Relaxed structures: Al0.25Ga0.75As0.5P0.5/In0.125Al0.1875Ga0.6875As on GaAs(001)

Each layer is strained to the substrate's lattice, and an alloy is one quasirandom cell.

A superlattice of the two layers (Al11As34Ga35In2P14), relaxed in r2SCAN:
96
Lattice="7.9917 0 0 0 7.9917 0 0 0 33.6392" pbc="T T T"
Al 0.042 0.004 0.661
Ga 0.005 3.991 0.687
Ga 3.994 4.001 0.704
Ga 3.952 7.986 0.686
P 1.988 0.005 2.033
As 6.004 0.007 2.045
P 1.992 3.993 2.026
P 6.003 3.989 2.025
Ga 1.959 5.99 3.343
Ga 1.996 2.004 3.373
Al 5.995 2.052 3.417
Ga 6.037 5.938 3.387
P 0.014 2.015 4.717
P 3.981 2.017 4.721
P 0.016 5.977 4.721
As 3.983 5.979 4.739
Ga 0.005 -0.001 6.024
Ga 3.992 0.054 6.076
Ga 3.943 3.945 6.121
Ga 0.051 3.995 6.07
As 1.982 0.014 7.475
As 6.012 0.02 7.471
P 1.981 3.977 7.469
As 6.008 3.976 7.469
Ga 1.994 5.936 8.816
Al 6.049 2.003 8.917
Al 1.945 2.05 8.866
Ga 5.998 5.989 8.861
P 0.018 2.015 10.264
As 3.981 2.016 10.25
As 0.017 5.98 10.265
As 3.979 5.976 10.256
Ga 3.937 0.002 11.648
Al 0.052 0.051 11.612
Ga 0.004 3.949 11.665
Ga 3.993 3.993 11.702
P 1.983 0.016 13.004
As 6.003 0.016 12.985
P 1.985 3.981 13.013
P 6.006 3.977 13.012
Ga 1.948 5.994 14.31
Ga 6.043 5.955 14.335
Ga 1.998 1.998 14.364
Al 5.988 2.032 14.393
P 0.004 1.996 15.693
P 3.986 2.004 15.711
P 0.007 5.993 15.687
As 3.987 5.988 15.691
Ga 0.01 3.996 17.002
Ga 0.002 7.99 17.025
Ga 3.989 0.038 17.069
Ga 3.978 3.957 17.076
As 6.021 3.997 18.436
As 1.983 0.002 18.49
As 1.961 3.991 18.472
As 6.004 7.99 18.469
Al 1.965 2.01 19.901
Ga 6.024 2.014 19.863
Al 1.975 5.98 19.897
Ga 6.012 5.976 19.886
As 4.014 2.086 21.235
As 7.968 1.995 21.347
As 3.997 5.903 21.27
As 7.985 5.996 21.363
In 4.018 0.014 22.784
Ga 7.955 0.012 22.795
Ga 4.027 3.978 22.77
Ga 7.969 3.984 22.786
As 2.005 3.902 24.158
As 1.897 0.097 24.256
As 5.996 3.996 24.262
As 6.078 7.987 24.355
Al 1.981 2.023 25.719
Ga 6.013 2.016 25.736
In 1.984 5.969 25.725
Ga 6.015 5.972 25.744
As 3.995 2.002 27.143
As 0.004 2.025 27.183
As 4.089 5.993 27.233
As 7.904 5.975 27.274
Ga 4.019 0.021 28.614
Ga 7.975 0.024 28.625
Ga 4.024 3.978 28.615
Ga 7.969 3.977 28.663
As 2.005 0.004 30.03
As 2.015 3.994 30.027
As 5.993 0.023 30.073
As 5.982 3.975 30.089
Al 2.003 5.987 31.449
Al 2.008 2.007 31.452
Ga 5.987 1.995 31.521
Ga 5.991 5.997 31.484
As 0.023 2.002 32.89
As 3.976 2.001 32.917
As 0.016 5.989 32.889
As 3.983 5.991 32.899
